Relaxed structures: I4/mmm In(110) on P4/mmm TiAlN2(001) [rock salt (100)]

4 cells of In(110) on 5 of TiAlN2(001), with [1-1-1] along [120]; the film is strained by −1.2% and −2.1% in the plane and +3.8% along its normal. The learned potential PET-MAD placed the film on the substrate, for up to three pairs of terminations. DFT then relaxed up to 6 Å on each side of the interface, with the rest of the substrate held and the rest of the film rigid, and the same atoms of each slab alone.

The interface (Al15In20N30Ti15), relaxed in r2SCAN+rVV10:
80
Lattice="2.9234 5.8468 0 -5.8468 2.9234 0 0 0 35.84" pbc="T T F"
N -1.466 1.462 6.517
N -4.39 4.386 6.517
N -1.466 4.386 6.517
N 1.457 4.385 6.517
N -1.466 7.309 6.517
Al 0 0.003 6.604
Al -2.924 2.926 6.604
Al 0 2.926 6.604
Al -2.924 5.849 6.604
Al 0 5.849 6.604
N -0.001 0 8.681
Ti -1.462 1.462 8.675
N -2.924 2.923 8.681
N -0.001 2.923 8.681
Ti -4.386 4.385 8.675
Ti -1.462 4.385 8.675
Ti 1.461 4.385 8.675
N -2.924 5.846 8.681
N -0.001 5.846 8.681
Ti -1.462 7.308 8.675
Al 0 0 10.76
N -1.462 1.462 10.76
Al -2.923 2.923 10.76
Al 0 2.923 10.76
N -4.385 4.385 10.76
N -1.462 4.385 10.76
N 1.462 4.385 10.76
Al -2.923 5.847 10.76
Al 0 5.847 10.76
N -1.462 7.308 10.76
N 0 0.001 12.833
N -2.923 2.923 12.833
N 0 2.923 12.837
N -2.924 5.847 12.833
N -0.001 5.846 12.833
Ti -1.461 1.461 12.854
Ti -4.384 4.385 12.854
Ti -1.463 4.385 12.854
Ti 1.461 4.386 12.854
Ti -1.462 7.309 12.853
N -1.46 1.454 14.934
N -4.377 4.388 14.933
N -1.469 4.383 14.934
N 1.459 4.393 14.934
N -1.462 7.309 14.919
Al 0 0.008 14.968
Al -2.915 2.923 14.968
Al 0 2.923 14.967
Al -2.932 5.847 14.968
Al 0 5.838 14.968
N -5.827 2.93 16.935
N -2.917 2.904 16.936
N 0 2.923 16.91
N -0.02 5.84 16.936
N -2.93 5.867 16.935
Ti -1.463 1.447 17.12
Ti -4.37 4.383 17.119
Ti -1.477 4.386 17.12
Ti 1.462 4.401 17.118
Ti -1.462 7.308 17.058
In -0.005 2.932 19.549
In -2.923 4.428 19.862
In 1.469 5.856 19.863
In -1.448 7.337 20.005
In -2.178 2.341 22.198
In -5.189 3.697 22.192
In -0.618 5.179 22.202
In -3.629 6.534 22.194
In 0.08 3.079 24.629
In -2.843 4.541 24.629
In 1.542 6.003 24.629
In -1.382 7.464 24.629
In -2.115 2.341 27.013
In -5.038 3.803 27.013
In -0.653 5.265 27.013
In -3.577 6.726 27.013
In 0.078 3.075 29.412
In -2.845 4.537 29.412
In 1.54 5.998 29.412
In -1.384 7.46 29.412

The strained slab of I4/mmm In(110) alone (In20), relaxed in r2SCAN+rVV10:
20
Lattice="2.9234 5.8468 0 -5.8468 2.9234 0 0 0 23.04" pbc="T T F"
In 0.015 2.979 6.622
In -2.909 4.439 6.62
In 1.476 5.903 6.62
In -1.449 7.363 6.622
In -2.178 2.259 9.065
In -5.105 3.713 9.065
In -0.707 5.178 9.065
In -3.634 6.632 9.065
In 0.055 3.033 11.522
In -2.868 4.495 11.522
In 1.517 5.957 11.522
In -1.406 7.418 11.522
In -2.14 2.296 13.906
In -5.063 3.757 13.906
In -0.678 5.219 13.906
In -3.601 6.681 13.906
In 0.053 3.029 16.305
In -2.87 4.491 16.305
In 1.515 5.952 16.305
In -1.409 7.414 16.305

The interface (Al15In20N30Ti15), relaxed in r2SCAN+rVV10:
80
Lattice="2.9234 5.8468 0 -5.8468 2.9234 0 0 0 36" pbc="T T F"
N -2.929 2.923 6.544
N -0.005 2.923 6.544
N -2.929 5.846 6.544
N -0.005 5.846 6.544
N 2.918 5.846 6.544
Ti -1.467 1.46 6.593
Ti -4.39 4.384 6.593
Ti -1.467 4.384 6.593
Ti 1.457 4.384 6.593
Ti -1.467 7.307 6.593
Al 0 0 8.601
N -1.463 1.462 8.601
Al -2.923 2.924 8.601
Al 0 2.923 8.601
N -4.386 4.385 8.601
N -1.463 4.385 8.601
N 1.461 4.385 8.601
Al -2.923 5.847 8.601
Al 0 5.847 8.601
N -1.463 7.309 8.601
N 0 0 10.68
Ti -1.462 1.462 10.68
N -2.923 2.923 10.68
N 0 2.923 10.68
Ti -4.385 4.385 10.68
Ti -1.462 4.385 10.68
Ti 1.462 4.385 10.68
N -2.923 5.847 10.68
N 0 5.847 10.68
Ti -1.462 7.308 10.68
N -1.462 1.462 12.766
Al -2.921 2.923 12.792
Al -0.001 2.92 12.791
N -4.383 4.386 12.766
N -1.463 4.387 12.766
N 1.463 4.383 12.766
Al -2.924 5.846 12.802
Al 0.001 5.849 12.791
Al 2.92 5.847 12.791
N -1.464 7.307 12.766
N -2.922 2.924 14.836
N 0 2.921 14.835
N -0.001 5.849 14.835
N 2.921 5.846 14.835
Ti -1.462 1.461 14.944
Ti -4.402 4.371 14.923
Ti -1.448 4.368 14.923
Ti 1.448 4.402 14.923
N -2.924 5.846 14.852
Ti -1.445 7.322 14.923
N -4.366 4.39 16.946
N -1.467 4.405 16.946
N 1.466 4.365 16.946
Al -2.924 5.846 16.923
N -1.483 7.303 16.947
N -1.461 1.461 16.972
Al 0.009 2.918 17.149
Al 2.918 5.837 17.15
Al -2.92 2.933 17.151
Al -0.01 5.851 17.151
In 0.485 2.748 19.975
In -2.741 3.383 19.973
In -0.455 6.006 19.98
In -3.078 8.295 19.983
In -2.899 5.832 21.96
In -1.433 1.47 22.258
In -4.355 2.915 22.54
In 0.053 4.388 22.541
In 0.808 2.199 24.785
In -2.115 3.66 24.785
In 2.27 5.122 24.785
In -0.654 6.584 24.785
In -1.387 1.461 27.17
In -4.31 2.922 27.17
In 0.075 4.384 27.17
In -2.849 5.846 27.17
In 0.806 2.194 29.568
In -2.118 3.656 29.568
In 2.267 5.118 29.568
In -0.656 6.58 29.568
